Relaxed point defects in NaTaTe2 (P63/mmc)

Each is one defect in a periodic cell, named by the atoms that it adds and removes. Nearby atoms may have rearranged, and its site needn't be the most stable one. Unless it was free, the lattice is the bulk crystal's, which may come from another functional.

Ta in place of one Te atom (Na14Ta15Te27, charge -3), relaxed in r2SCAN+rVV10:
56
Lattice="7.5564 6.544 0 -1.8891 9.816 0 0 0 16.0516" pbc="T T T"
Na -0.021 6.517 0.054
Na 3.749 6.489 0.052
Na 5.752 9.758 0.094
Na 0.007 0.453 0.337
Te 1.901 11.951 2.038
Te 1.808 5.256 2.224
Te 5.662 5.432 2.207
Te 0.028 8.76 2.231
Te 3.731 8.658 2.254
Te 5.662 11.984 2.265
Ta 0.108 2.847 2.751
Ta -0.004 0.275 3.822
Ta 3.709 6.424 3.988
Ta 0.046 6.546 3.989
Ta 1.922 9.968 4.023
Ta 3.604 13.013 3.997
Ta 5.436 9.861 4.11
Ta 2.34 3.151 4.152
Te 0.029 2.325 5.666
Te 5.717 5.491 5.658
Te -0.042 8.8 5.669
Te 1.882 5.411 5.807
Te 3.658 8.581 5.805
Te 5.645 12.107 5.758
Te 2.041 11.891 6.106
Na -0.005 0.092 7.875
Na 0.007 6.598 7.932
Na 5.613 9.821 7.854
Na 1.866 3.243 7.976
Na 3.799 6.47 7.969
Na 1.866 9.678 8.04
Na 3.865 13.176 8.029
Te -0.021 4.345 10.216
Te 1.888 7.606 10.247
Te 5.668 7.626 10.229
Te -0.001 10.888 10.236
Te 3.801 10.882 10.244
Te 5.669 14.194 10.237
Te 3.774 4.335 10.254
Ta 1.859 3.248 12.006
Ta -0.016 6.525 11.982
Ta 3.786 6.525 11.995
Ta 7.55 6.548 12.007
Ta 1.898 9.795 11.999
Ta 5.676 9.787 12.013
Ta 3.791 13.063 12.008
Te 3.776 4.346 13.763
Te -0.019 4.376 13.757
Te 1.884 7.597 13.757
Te 5.667 7.609 13.79
Te -0.002 10.871 13.764
Te 3.794 10.885 13.78
Te 5.68 14.189 13.771
Na 1.788 3.212 15.965
Na 1.893 9.74 16.016
Na 3.839 13.114 16.037

Ta in place of one Te atom (Na14Ta15Te27, charge -2, atomic moments summing to 0.6 μB), relaxed in r2SCAN+rVV10:
56
Lattice="7.5564 6.544 0 -1.8891 9.816 0 0 0 16.0516" pbc="T T T"
Na 3.738 6.555 0.003
Na 1.881 9.842 0.01
Na 3.768 13.075 0.039
Na 5.963 9.679 0.235
Te 1.791 5.452 2.191
Te 5.615 5.49 2.224
Te 3.798 8.709 2.244
Te -0.069 8.822 2.173
Te 1.769 12.006 2.247
Te 5.667 12.041 2.246
Ta 0.465 1.965 2.726
Ta 5.81 9.797 3.898
Ta 3.671 6.492 4
Ta 0.026 6.674 4.002
Ta 1.821 9.797 3.99
Ta 3.697 13.137 4.005
Ta 5.612 16.111 4.133
Ta 2.077 3.498 4.181
Te 0.089 2.129 5.676
Te 3.836 8.738 5.671
Te 5.678 12.016 5.699
Te 1.948 11.932 5.829
Te 5.518 5.43 5.866
Te 1.814 5.609 5.925
Te 0.035 8.729 5.875
Na 1.882 3.268 7.944
Na 5.722 9.802 7.889
Na 3.751 6.613 8.044
Na 7.516 6.571 7.969
Na 1.949 9.778 8.018
Na 3.802 13.058 8.005
Na -0.088 6.563 8.061
Te -0.01 4.354 10.242
Te -0.002 10.911 10.235
Te 3.805 10.901 10.241
Te 3.761 4.349 10.252
Te 1.868 7.638 10.257
Te 5.656 7.649 10.253
Te 5.634 14.192 10.262
Ta 1.868 3.264 12.017
Ta -0.028 6.537 12.005
Ta 3.763 6.534 12.005
Ta 7.547 6.563 12.013
Ta 1.902 9.826 11.994
Ta 5.668 9.816 12.022
Ta 3.755 13.068 12.02
Te -0.018 4.375 13.778
Te 3.763 4.36 13.788
Te 1.874 7.643 13.759
Te 5.643 7.638 13.776
Te 0.019 10.891 13.757
Te 3.789 10.895 13.796
Te 5.644 14.193 13.775
Na -0.027 0.16 16.038
Na 1.785 3.203 16.008
Na -0.044 6.571 16.037

Te in place of one Na atom (Na13Ta14Te29, charge +1), relaxed in r2SCAN+rVV10:
56
Lattice="7.5564 6.544 0 -1.8891 9.816 0 0 0 16.0516" pbc="T T T"
Na 1.764 3.101 0.022
Na 3.839 6.514 -0.001
Na 5.74 9.674 0.008
Te 1.852 5.521 2.287
Te 3.765 8.807 2.301
Te 5.653 12.046 2.257
Te 1.891 12.102 2.278
Te -0.033 2.32 2.434
Te 5.626 5.52 2.368
Te 0.006 8.797 2.351
Ta 1.867 9.937 4.048
Ta -0.011 0.075 4.103
Ta 1.9 3.371 4.087
Ta -0.066 6.599 4.058
Ta 3.755 6.631 4.055
Ta 5.63 9.936 4.102
Ta 3.826 13.137 4.061
Te -0.015 2.261 5.847
Te 1.863 5.542 5.807
Te 5.637 5.508 5.827
Te 0.001 8.79 5.821
Te 3.741 8.798 5.811
Te 1.9 12.075 5.821
Te 5.657 12.081 5.865
Na 0.002 0.001 8.02
Na 1.892 3.267 7.999
Na 3.782 6.542 8.013
Na 0.019 6.567 8.026
Na 1.89 9.823 8.025
Na 5.652 9.792 8.009
Na 3.778 13.092 8.04
Te 0.013 4.282 10.174
Te 3.773 4.286 10.217
Te 1.927 7.562 10.227
Te 5.671 7.573 10.218
Te 3.811 10.822 10.231
Te 0.036 10.855 10.213
Te 5.687 14.099 10.192
Ta 0.037 6.426 11.941
Ta -1.873 9.738 11.935
Ta 1.847 3.23 11.977
Ta 3.802 6.423 11.99
Ta 1.921 9.73 11.983
Ta 5.736 9.765 11.982
Ta 3.774 12.993 11.953
Te 5.701 14.047 13.614
Te 1.904 7.554 13.738
Te 5.664 7.567 13.684
Te 0.05 10.845 13.662
Te 0.018 4.312 13.783
Te 3.783 4.26 13.762
Te 3.82 10.844 13.753
Te 0.011 0.034 16.035
Na -0.07 6.687 16.032
Na 1.83 9.848 16.039
Na 3.906 13.261 16.021

Te in place of one Na atom (Na13Ta14Te29, charge -1), loosely relaxed in r2SCAN+rVV10:
56
Lattice="7.5564 6.544 0 -1.8891 9.816 0 0 0 16.0516" pbc="T T T"
Na 1.844 3.115 0.022
Na 2.321 9.836 0.016
Te 1.852 5.453 2.29
Te 5.67 5.475 2.327
Te 3.775 8.704 2.348
Te 1.888 12.011 2.319
Te 5.626 11.995 2.313
Te -0.073 2.204 2.381
Te -0.064 8.702 2.566
Ta 1.86 3.285 4.076
Ta -0.045 6.465 4.128
Ta 3.754 6.516 4.08
Ta 1.896 9.844 4.111
Ta 5.634 9.847 4.116
Ta 3.748 13.113 4.089
Ta 7.469 6.587 4.162
Te 1.874 5.435 5.847
Te 3.751 8.7 5.843
Te 1.855 12.013 5.842
Te -0.025 2.228 5.878
Te 5.604 5.445 5.873
Te -0.03 8.709 5.869
Te 5.601 12.005 5.872
Na 1.858 3.279 8.036
Na -0.027 6.534 8.003
Na 3.73 6.551 8.016
Na 7.52 6.55 8.017
Na 1.857 9.814 8.017
Na 5.615 9.82 8.01
Na 3.726 13.08 8.03
Te -0.07 4.381 10.189
Te 3.746 4.385 10.175
Te 1.848 7.613 10.194
Te 5.6 7.653 10.165
Te -0.032 10.923 10.167
Te 3.754 10.897 10.19
Te 5.634 14.15 10.161
Ta 1.837 3.349 11.91
Ta 7.455 6.514 11.88
Ta 1.886 9.78 11.925
Ta 3.728 13.08 11.917
Ta -0.042 6.542 11.962
Ta 3.752 6.544 11.953
Ta 5.627 9.8 11.958
Te -0.066 10.93 13.471
Te -0.038 4.373 13.737
Te 3.744 4.354 13.714
Te 1.888 7.632 13.724
Te 5.651 7.616 13.716
Te 3.758 10.927 13.702
Te 5.584 14.169 13.659
Na 3.864 6.505 16.039
Na -0.035 6.728 16.023
Na 5.787 9.707 16.044
Te -0.509 9.821 16.044
Na 3.84 13.214 16.039

Te in place of one Na atom (Na13Ta14Te29, charge -3), loosely relaxed in r2SCAN+rVV10:
56
Lattice="7.5564 6.544 0 -1.8891 9.816 0 0 0 16.0516" pbc="T T T"
Na 3.928 13.331 0.005
Te 1.898 5.457 2.318
Te 3.78 8.727 2.335
Te 1.884 12.002 2.345
Te 5.674 12 2.346
Te 0.005 2.224 2.484
Te 5.646 5.437 2.471
Te 0.024 8.692 2.475
Ta 3.747 6.555 4.145
Ta 1.916 9.813 4.144
Ta 0.002 0.005 4.193
Ta 1.909 3.316 4.154
Ta 0.031 6.511 4.153
Ta 5.659 9.842 4.154
Ta 3.772 13.064 4.152
Te 0.007 2.211 5.917
Te 5.64 5.444 5.905
Te 1.897 5.456 5.91
Te 0.023 8.706 5.911
Te 3.785 8.728 5.89
Te 1.886 11.991 5.887
Te 5.672 12.004 5.894
Na 0.002 0.001 8.021
Na 1.893 3.274 8.026
Na -0.005 6.54 8.023
Na 3.78 6.552 8.026
Na 1.891 9.811 8.017
Na 5.673 9.815 8.014
Na 3.777 13.087 8.012
Te 3.789 4.368 10.145
Te 1.871 7.626 10.145
Te 5.647 7.654 10.13
Te 0.034 10.921 10.126
Te 3.787 10.905 10.13
Te 5.66 14.152 10.128
Te -0.006 4.36 10.152
Ta -1.887 9.812 11.843
Ta 1.901 3.305 11.88
Ta -0.002 6.525 11.899
Ta 3.746 6.545 11.884
Ta 1.936 9.802 11.881
Ta 5.642 9.839 11.899
Ta 3.762 13.045 11.888
Te 0.046 10.929 13.538
Te 5.64 7.644 13.567
Te 5.651 14.156 13.579
Te -0.001 4.362 13.697
Te 3.785 4.363 13.69
Te 1.89 7.635 13.7
Te 3.774 10.903 13.723
Te 0.073 0.092 16.045
Na 1.723 3.002 16.037
Na 4.08 6.533 16.041
Na -0.147 6.823 16.036
Na 5.821 9.54 16.049
Na 1.575 9.833 16.048

Te in place of one Ta atom (Na14Ta13Te29, charge +1), relaxed in r2SCAN+rVV10:
56
Lattice="7.5564 6.544 0 -1.8891 9.816 0 0 0 16.0516" pbc="T T T"
Na -1.861 9.809 0.067
Te 0.105 2.49 2.125
Te 1.915 5.509 2.143
Te 5.487 5.239 2.176
Te 3.862 8.705 2.218
Te 0.047 8.681 2.267
Te 1.806 11.879 2.254
Te 5.668 12.072 2.265
Ta 1.99 3.461 4.011
Ta 0.113 6.502 4.011
Ta 3.695 6.499 4.011
Te 6.718 7.085 4.01
Ta 1.983 9.704 4.011
Ta 5.698 9.911 4.011
Ta 3.635 12.957 4.011
Te 5.488 5.239 5.846
Te 0.047 8.681 5.756
Te 3.861 8.705 5.805
Te 1.806 11.879 5.769
Te 5.668 12.071 5.758
Te 0.106 2.489 5.898
Te 1.915 5.509 5.879
Na -1.859 9.808 7.956
Na 0.009 6.587 8.071
Na 3.817 6.563 8.124
Na 1.865 9.724 8.055
Na 5.671 9.853 8.103
Na 3.774 12.997 8.117
Na 1.972 3.294 8.163
Te 0.02 4.365 10.285
Te 3.811 4.355 10.299
Te 1.915 7.618 10.29
Te 5.715 7.63 10.274
Te 0.016 10.886 10.272
Te 3.786 10.882 10.288
Te 5.683 14.172 10.271
Ta 1.902 3.245 12.037
Ta 0.007 6.54 12.037
Ta 3.822 6.544 12.037
Ta -1.865 9.796 12.037
Ta 1.89 9.797 12.037
Ta 5.689 9.8 12.037
Ta 3.811 13.068 12.037
Te 0.021 4.365 13.789
Te 3.811 4.354 13.774
Te 1.914 7.619 13.783
Te 5.715 7.631 13.8
Te 0.016 10.886 13.803
Te 3.786 10.882 13.786
Te 5.684 14.173 13.804
Na 1.972 3.294 15.911
Na 3.816 6.563 15.949
Na 0.01 6.589 16.004
Na 1.864 9.726 16.018
Na 5.671 9.853 15.969
Na 3.775 12.996 15.957

Te in place of one Ta atom (Na14Ta13Te29, charge -1), loosely relaxed in r2SCAN+rVV10:
56
Lattice="7.5564 6.544 0 -1.8891 9.816 0 0 0 16.0516" pbc="T T T"
Na 1.948 3.31 0.031
Na -0.01 6.598 0.017
Na 1.94 9.767 0.049
Na 0.052 0.061 0.131
Na 5.736 9.841 0.068
Te 5.372 5.286 1.714
Te 0.084 2.343 2.233
Te 1.933 5.501 2.202
Te 0.11 8.709 2.249
Te 3.931 8.672 2.332
Te 1.933 11.951 2.283
Te 5.657 12.154 2.288
Ta 2.007 3.407 4.011
Te 6.799 6.132 4.01
Ta 3.894 6.302 4.011
Ta 0.117 6.541 4.011
Ta 1.982 9.785 4.011
Ta 5.789 9.979 4.011
Ta 3.672 13.332 4.01
Te 3.931 8.672 5.691
Te 1.934 11.952 5.74
Te 5.657 12.155 5.734
Te 0.084 2.343 5.79
Te 1.934 5.502 5.819
Te 0.109 8.709 5.773
Te 5.373 5.286 6.308
Na 0.052 0.062 7.891
Na 1.948 3.312 7.991
Na -0.01 6.598 8.007
Na 1.941 9.767 7.971
Na 5.735 9.846 7.954
Na 3.655 6.695 8.165
Na 3.792 12.896 8.158
Te -0.003 4.372 10.266
Te 3.763 4.356 10.285
Te 1.856 7.648 10.308
Te 5.682 7.638 10.272
Te 0.001 10.915 10.257
Te 3.786 10.867 10.295
Te 5.65 14.192 10.272
Ta 0.007 0.007 12.037
Ta 1.871 3.265 12.038
Ta -0.043 6.536 12.037
Ta 3.781 6.541 12.037
Ta 1.859 9.829 12.037
Ta 5.691 9.8 12.038
Ta 3.767 13.078 12.037
Te -0.003 4.373 13.809
Te 3.764 4.357 13.789
Te 1.856 7.647 13.766
Te 5.682 7.637 13.802
Te 0.001 10.914 13.817
Te 3.786 10.867 13.78
Te 5.65 14.191 13.802
Na 3.653 6.695 15.909
Na 3.793 12.896 15.918

Te in place of one Ta atom (Na14Ta13Te29, charge -3), loosely relaxed in r2SCAN+rVV10:
56
Lattice="7.5564 6.544 0 -1.8891 9.816 0 0 0 16.0516" pbc="T T T"
Na 0.11 0.1 0.127
Na 1.977 3.331 0.075
Na -0.052 6.575 0.084
Na 1.944 9.757 0.126
Na 5.728 9.829 0.142
Te 5.448 5.351 1.582
Te 0.123 2.349 2.221
Te 1.939 5.534 2.164
Te 3.911 8.628 2.349
Te 0.075 8.703 2.254
Te 1.959 11.952 2.286
Te 5.602 12.114 2.322
Ta 2.044 3.474 4.008
Te 6.74 6.138 4.014
Ta 3.927 6.179 4.008
Ta 0.105 6.505 4.011
Ta 1.951 9.767 4.011
Ta 5.797 9.901 4.011
Ta 3.643 13.412 4.009
Te 3.911 8.628 5.674
Te 1.96 11.955 5.732
Te 5.602 12.115 5.698
Te 0.124 2.355 5.802
Te 0.081 8.701 5.777
Te 1.943 5.531 5.853
Te 5.458 5.358 6.437
Na 0.119 0.105 7.896
Na 1.978 3.331 7.949
Na -0.052 6.572 7.939
Na 1.948 9.759 7.899
Na 5.73 9.829 7.882
Na 3.625 6.738 8.148
Na 3.822 12.873 8.122
Te -0.01 4.367 10.259
Te 3.76 4.355 10.281
Te 1.838 7.648 10.305
Te 5.674 7.646 10.273
Te 0.001 10.921 10.26
Te 3.778 10.864 10.29
Te 5.649 14.186 10.272
Ta 0.003 0.005 12.038
Ta 1.867 3.272 12.038
Ta -0.049 6.528 12.038
Ta 3.769 6.542 12.037
Ta 1.855 9.827 12.037
Ta 5.686 9.808 12.037
Ta 3.763 13.075 12.038
Te -0.011 4.367 13.816
Te 3.759 4.356 13.794
Te 1.838 7.649 13.769
Te 5.674 7.646 13.801
Te 0.002 10.92 13.815
Te 3.777 10.862 13.785
Te 5.649 14.185 13.804
Na 3.623 6.739 15.924
Na 3.815 12.869 15.948

Te in place of one Ta atom (Na14Ta13Te29, charge -5, atomic moments summing to 1.2 μB), loosely relaxed in r2SCAN+rVV10:
56
Lattice="7.5564 6.544 0 -1.8891 9.816 0 0 0 16.0516" pbc="T T T"
Na 5.771 9.92 0.124
Na -1.878 9.765 0.292
Te 5.26 5.383 2.043
Te 0.401 8.672 1.957
Te 1.787 5.417 2.146
Te 1.863 11.915 2.25
Te 5.643 12.134 2.22
Te 0.035 2.225 2.267
Te 3.934 8.731 2.298
Ta 1.956 3.385 4.013
Ta 3.493 6.476 4.013
Ta 0.157 6.596 4.013
Ta 2.025 9.75 4.013
Ta 5.758 9.991 4.013
Ta 3.615 13.116 4.013
Te 5.683 15.105 4.013
Te 3.934 8.731 5.728
Te 0.036 2.225 5.759
Te 1.863 11.915 5.776
Te 5.642 12.134 5.806
Te 1.787 5.417 5.88
Te 5.26 5.383 5.983
Te 0.401 8.672 6.069
Na -1.878 9.765 7.734
Na 5.771 9.92 7.902
Na 3.57 6.608 8.047
Na 1.849 3.217 8.051
Na 3.705 13.105 8.092
Na -0.015 6.552 8.152
Na 2.078 9.837 8.176
Te 5.698 7.648 9.95
Te -0.067 4.349 10.319
Te 3.705 4.41 10.315
Te -0.031 10.855 10.278
Te 3.857 10.943 10.316
Te 5.649 14.279 10.275
Te 1.966 7.601 10.363
Ta 1.797 3.203 12.039
Ta -0.061 6.563 12.038
Ta 4.147 6.688 12.039
Ta 7.288 6.724 12.039
Ta 5.656 9.515 12.039
Ta 1.957 9.84 12.038
Ta 3.766 13.186 12.039
Te 1.966 7.601 13.714
Te -0.067 4.349 13.759
Te 3.705 4.41 13.762
Te -0.031 10.855 13.799
Te 3.857 10.943 13.761
Te 5.649 14.279 13.802
Te 5.698 7.648 14.127
Na -0.014 6.552 15.925
Na 2.078 9.837 15.901
Na 1.849 3.217 16.026
Na 3.57 6.607 16.03
Na 3.705 13.105 15.985

Te in place of one Ta atom (Na14Ta13Te29, charge -2, atomic moments summing to 0.6 μB), loosely relaxed in r2SCAN+rVV10:
56
Lattice="7.5564 6.544 0 -1.8891 9.816 0 0 0 16.0516" pbc="T T T"
Na 1.962 3.328 0.049
Na 0.091 0.079 0.125
Na -0.043 6.578 0.054
Na 1.946 9.764 0.091
Na 5.734 9.838 0.115
Te 5.421 5.316 1.634
Te 0.116 2.347 2.221
Te 1.936 5.526 2.165
Te 0.094 8.702 2.247
Te 3.921 8.647 2.345
Te 1.939 11.961 2.293
Te 5.623 12.137 2.311
Ta 2.022 3.472 4.011
Te 6.757 6.138 4.012
Ta 3.9 6.224 4.011
Ta 0.12 6.516 4.011
Ta 1.963 9.775 4.011
Ta 5.81 9.932 4.011
Ta 3.646 13.404 4.011
Te 3.921 8.647 5.677
Te 1.939 11.961 5.729
Te 5.623 12.137 5.711
Te 0.116 2.347 5.802
Te 0.093 8.702 5.776
Te 1.936 5.527 5.857
Te 5.421 5.316 6.389
Na 0.091 0.08 7.899
Na 1.946 9.763 7.93
Na 5.734 9.839 7.906
Na 1.961 3.328 7.973
Na -0.044 6.578 7.968
Na 3.803 12.875 8.14
Na 3.643 6.721 8.157
Te -0.009 4.364 10.262
Te 3.762 4.357 10.284
Te 1.844 7.644 10.305
Te 5.682 7.641 10.273
Te 0.003 10.917 10.259
Te 3.782 10.862 10.293
Te 5.65 14.184 10.273
Ta 1.869 3.268 12.037
Ta -0.046 6.526 12.037
Ta 3.776 6.544 12.037
Ta -1.883 9.818 12.037
Ta 1.858 9.823 12.037
Ta 5.688 9.801 12.037
Ta 3.764 13.075 12.037
Te -0.009 4.364 13.811
Te 3.762 4.358 13.79
Te 1.845 7.644 13.769
Te 5.682 7.641 13.801
Te 0.003 10.917 13.815
Te 3.782 10.863 13.78
Te 5.65 14.184 13.801
Na 3.643 6.721 15.917
Na 3.803 12.876 15.934

One Na vacancy (Na31Ta32Te64, charge -1), relaxed in r2SCAN+rVV10:
127
Lattice="15.1127 0 0 7.5564 13.088 0 0 0 16.0516" pbc="T T T"
Na 3.697 0.002 0.003
Na 7.556 0 0.001
Na 11.408 -0.001 -0.001
Na 13.261 3.204 0
Na 16.96 3.208 0.002
Na 5.655 3.266 0.008
Na 9.455 3.266 0.007
Na 3.777 6.544 0.001
Na 11.334 6.544 0.001
Na 7.556 6.557 0.007
Na 5.705 9.883 0.004
Na 9.402 9.888 0
Te 13.223 5.447 2.244
Te 17 5.448 2.245
Te 11.327 8.731 2.243
Te 15.111 8.726 2.236
Te 18.896 8.732 2.244
Te 13.216 12.002 2.244
Te 17.007 12.001 2.244
Te 3.769 2.176 2.259
Te 7.555 2.183 2.251
Te 11.342 2.177 2.258
Te 15.112 2.15 2.252
Te 5.667 5.455 2.251
Te 9.444 5.454 2.251
Te 7.556 8.738 2.258
Te 9.418 12.014 2.252
Te 20.806 12.014 2.251
Ta 5.661 3.269 4.013
Ta 9.442 3.268 4.012
Ta 13.232 3.268 4.015
Ta 16.983 3.268 4.015
Ta 7.552 6.543 4.013
Ta 11.33 6.542 4.008
Ta 15.107 6.544 4.005
Ta 18.885 6.542 4.008
Ta 9.447 9.825 4.016
Ta 13.22 9.811 4.005
Ta 16.994 9.811 4.005
Ta 20.769 9.826 4.016
Ta 11.322 13.073 4.016
Ta 15.108 13.084 4.008
Ta 18.893 13.073 4.015
Ta 22.663 13.085 4.025
Te 3.775 2.181 5.774
Te 7.556 2.179 5.771
Te 11.335 2.181 5.774
Te 15.112 2.182 5.788
Te 5.665 5.456 5.772
Te 9.447 5.455 5.771
Te 13.224 5.459 5.769
Te 17 5.46 5.77
Te 7.556 8.729 5.775
Te 11.339 8.725 5.77
Te 15.111 8.726 5.769
Te 18.885 8.725 5.77
Te 9.444 11.998 5.789
Te 13.227 11.994 5.77
Te 16.997 11.993 5.77
Te 20.78 11.998 5.789
Na -0.001 0 8.026
Na 3.786 0 8.026
Na 7.556 0.001 8.027
Na 11.324 0 8.026
Na 5.668 3.273 8.027
Na 9.442 3.274 8.027
Na 13.218 3.28 8.026
Na 17.004 3.281 8.026
Na 3.777 6.544 8.027
Na 7.556 6.543 8.027
Na 11.334 6.543 8.026
Na 15.111 6.545 8.026
Na 5.662 9.809 8.026
Na 9.449 9.809 8.026
Na 13.224 9.816 8.027
Na 16.999 9.815 8.026
Te 1.887 1.091 10.263
Te 5.669 1.094 10.283
Te 9.441 1.095 10.283
Te 13.222 1.091 10.262
Te 3.781 4.363 10.284
Te 7.555 4.362 10.284
Te 11.329 4.362 10.283
Te 15.111 4.359 10.279
Te 5.668 7.629 10.283
Te 9.444 7.63 10.283
Te 13.221 7.632 10.281
Te 17.002 7.633 10.281
Te 7.555 10.908 10.264
Te 11.331 10.908 10.279
Te 15.113 10.909 10.281
Te 18.892 10.908 10.278
Ta 0.002 0.006 12.026
Ta 3.772 0.016 12.038
Ta 7.56 0.005 12.045
Ta 11.346 0.015 12.037
Ta 1.897 3.263 12.037
Ta 5.672 3.277 12.048
Ta 9.447 3.277 12.048
Ta 13.221 3.262 12.037
Ta 3.782 6.547 12.045
Ta 7.561 6.545 12.047
Ta 11.337 6.546 12.045
Ta 15.115 6.545 12.041
Ta 5.684 9.82 12.037
Ta 9.434 9.821 12.038
Ta 13.226 9.82 12.039
Ta 17.007 9.82 12.04
Te 1.858 1.075 13.802
Te 5.66 1.087 13.809
Te 9.451 1.087 13.808
Te 13.25 1.074 13.802
Te 3.77 4.358 13.809
Te 7.556 4.362 13.817
Te 11.34 4.356 13.809
Te 15.111 4.351 13.795
Te 5.667 7.641 13.808
Te 9.445 7.641 13.808
Te 13.222 7.635 13.802
Te 17 7.634 13.802
Te 7.554 10.942 13.8
Te 11.326 10.911 13.794
Te 15.111 10.907 13.802
Te 18.899 10.912 13.794
Na 15.111 6.532 16.045
Na 13.212 9.823 16.045
Na 17.011 9.822 16.045
